Relaxed structures: LaSiO

In LaSiO, every La atom was replaced by Sc, Er or Lu. Each began in the structure of LaSiO, and the atoms and the lattice relaxed within its symmetry.

LaSiO (R-3m), relaxed in r2SCAN (our DFT code):
{"group": "R-3m", "cell": {"a": 3.968, "c": 26.706}, "sites": [["La", "6c", 0, 0, 0.2251], ["O", "6c", 0, 0, 0.1318], ["Si", "6c", 0, 0, 0.3509]]}

LaSiO (R-3m), relaxed in LDA (Quantum ESPRESSO):
{"group": "R-3m", "cell": {"a": 3.917, "c": 26.145}, "sites": [["La", "6c", 0, 0, 0.2252], ["O", "6c", 0, 0, 0.1318], ["Si", "6c", 0, 0, 0.3515]]}

LaSiO (R-3m), relaxed in TM (VASP):
{"group": "R-3m", "cell": {"a": 3.951, "c": 26.452}, "sites": [["La", "6c", 0, 0, 0.2257], ["O", "6c", 0, 0, 0.1316], ["Si", "6c", 0, 0, 0.3513]]}

LaSiO (R-3m), relaxed in r2SCANh (VASP):
{"group": "R-3m", "cell": {"a": 3.958, "c": 26.652}, "sites": [["La", "6c", 0, 0, 0.2251], ["O", "6c", 0, 0, 0.1319], ["Si", "6c", 0, 0, 0.3509]]}

LaSiO (R-3m), relaxed in HSE06 (our DFT code):
{"group": "R-3m", "cell": {"a": 3.957, "c": 26.597}, "sites": [["La", "6c", 0, 0, 0.2251], ["O", "6c", 0, 0, 0.1318], ["Si", "6c", 0, 0, 0.3511]]}

LaSiO (R-3m), relaxed in optB88-vdW (SIESTA):
{"group": "R-3m", "cell": {"a": 3.998, "c": 26.681}, "sites": [["La", "6c", 0, 0, 0.2253], ["O", "6c", 0, 0, 0.1318], ["Si", "6c", 0, 0, 0.3518]]}

ScSiO (R-3m), relaxed in PBEsol (VASP):
{"group": "R-3m", "cell": {"a": 3.595, "c": 23.162}, "sites": [["O", "6c", 0, 0, 0.1306], ["Sc", "6c", 0, 0, 0.2223], ["Si", "6c", 0, 0, 0.3558]]}

ScSiO (R-3m), relaxed in LDA (Quantum ESPRESSO):
{"group": "R-3m", "cell": {"a": 3.56, "c": 22.895}, "sites": [["O", "6c", 0, 0, 0.1306], ["Sc", "6c", 0, 0, 0.2222], ["Si", "6c", 0, 0, 0.356]]}

ScSiO (R-3m), relaxed in TM (VASP):
{"group": "R-3m", "cell": {"a": 3.607, "c": 23.25}, "sites": [["O", "6c", 0, 0, 0.1304], ["Sc", "6c", 0, 0, 0.2231], ["Si", "6c", 0, 0, 0.3555]]}

ScSiO (R-3m), relaxed in HSE06 (our DFT code):
{"group": "R-3m", "cell": {"a": 3.602, "c": 23.387}, "sites": [["O", "6c", 0, 0, 0.1312], ["Sc", "6c", 0, 0, 0.2218], ["Si", "6c", 0, 0, 0.3552]]}

ScSiO (R-3m), relaxed in optB88-vdW (SIESTA):
{"group": "R-3m", "cell": {"a": 3.632, "c": 23.421}, "sites": [["O", "6c", 0, 0, 0.1307], ["Sc", "6c", 0, 0, 0.2222], ["Si", "6c", 0, 0, 0.3559]]}

LuSiO (R-3m), relaxed in PBEsol (VASP):
{"group": "R-3m", "cell": {"a": 3.705, "c": 24.195}, "sites": [["Lu", "6c", 0, 0, 0.2242], ["O", "6c", 0, 0, 0.131], ["Si", "6c", 0, 0, 0.3541]]}

LuSiO (R-3m), relaxed in TM (VASP):
{"group": "R-3m", "cell": {"a": 3.715, "c": 24.208}, "sites": [["Lu", "6c", 0, 0, 0.2249], ["O", "6c", 0, 0, 0.1308], ["Si", "6c", 0, 0, 0.3539]]}

LuSiO (R-3m), relaxed in r2SCANh (VASP):
{"group": "R-3m", "cell": {"a": 3.722, "c": 24.458}, "sites": [["Lu", "6c", 0, 0, 0.224], ["O", "6c", 0, 0, 0.1313], ["Si", "6c", 0, 0, 0.3534]]}

LuSiO (R-3m), relaxed in optB88-vdW (SIESTA):
{"group": "R-3m", "cell": {"a": 3.749, "c": 24.427}, "sites": [["Lu", "6c", 0, 0, 0.2243], ["O", "6c", 0, 0, 0.1309], ["Si", "6c", 0, 0, 0.3543]]}

ScSiO (C2/m), held on the lattice of LaSiO, relaxed in r2SCAN (our DFT code):
{"group": "C2/m", "cell": {"a": 6.874, "b": 3.969, "c": 9.191, "beta": 104.44}, "sites": [["O", "4i", 0.1379, 0, 0.4112], ["Sc", "4i", 0.2149, 0, 0.6395], ["Si", "4i", 0.1491, 0.5, 0.9476]]}

ScSiO (C2/m), held on the lattice of LaSiO, relaxed in PBEsol (VASP):
{"group": "C2/m", "cell": {"a": 6.822, "b": 3.939, "c": 9.061, "beta": 104.53}, "sites": [["O", "4i", 0.1351, 0, 0.4081], ["Sc", "4i", 0.2116, 0, 0.6405], ["Si", "4i", 0.1489, 0.5, 0.9465]]}

ScSiO (C2/m), held on the lattice of LaSiO, relaxed in TM (VASP):
{"group": "C2/m", "cell": {"a": 6.844, "b": 3.952, "c": 9.106, "beta": 104.51}, "sites": [["O", "4i", 0.1367, 0, 0.408], ["Sc", "4i", 0.2165, 0, 0.6441], ["Si", "4i", 0.1484, 0.5, 0.9453]]}

ScSiO (C2/m), held on the lattice of LaSiO, relaxed in HSE06 (our DFT code):
{"group": "C2/m", "cell": {"a": 6.858, "b": 3.959, "c": 9.161, "beta": 104.45}, "sites": [["O", "4i", 0.1593, 0, 0.4118], ["Sc", "4i", 0.2435, 0.5, 0.3574], ["Si", "4i", 0.1483, 0.5, 0.947]]}

ScSiO (C2/m), held on the lattice of LaSiO, relaxed in optB88-vdW (SIESTA):
{"group": "C2/m", "cell": {"a": 6.926, "b": 3.999, "c": 9.186, "beta": 104.56}, "sites": [["O", "4i", 0.1361, 0, 0.4086], ["Sc", "4i", 0.2129, 0, 0.6396], ["Si", "4i", 0.1484, 0.5, 0.9451]]}
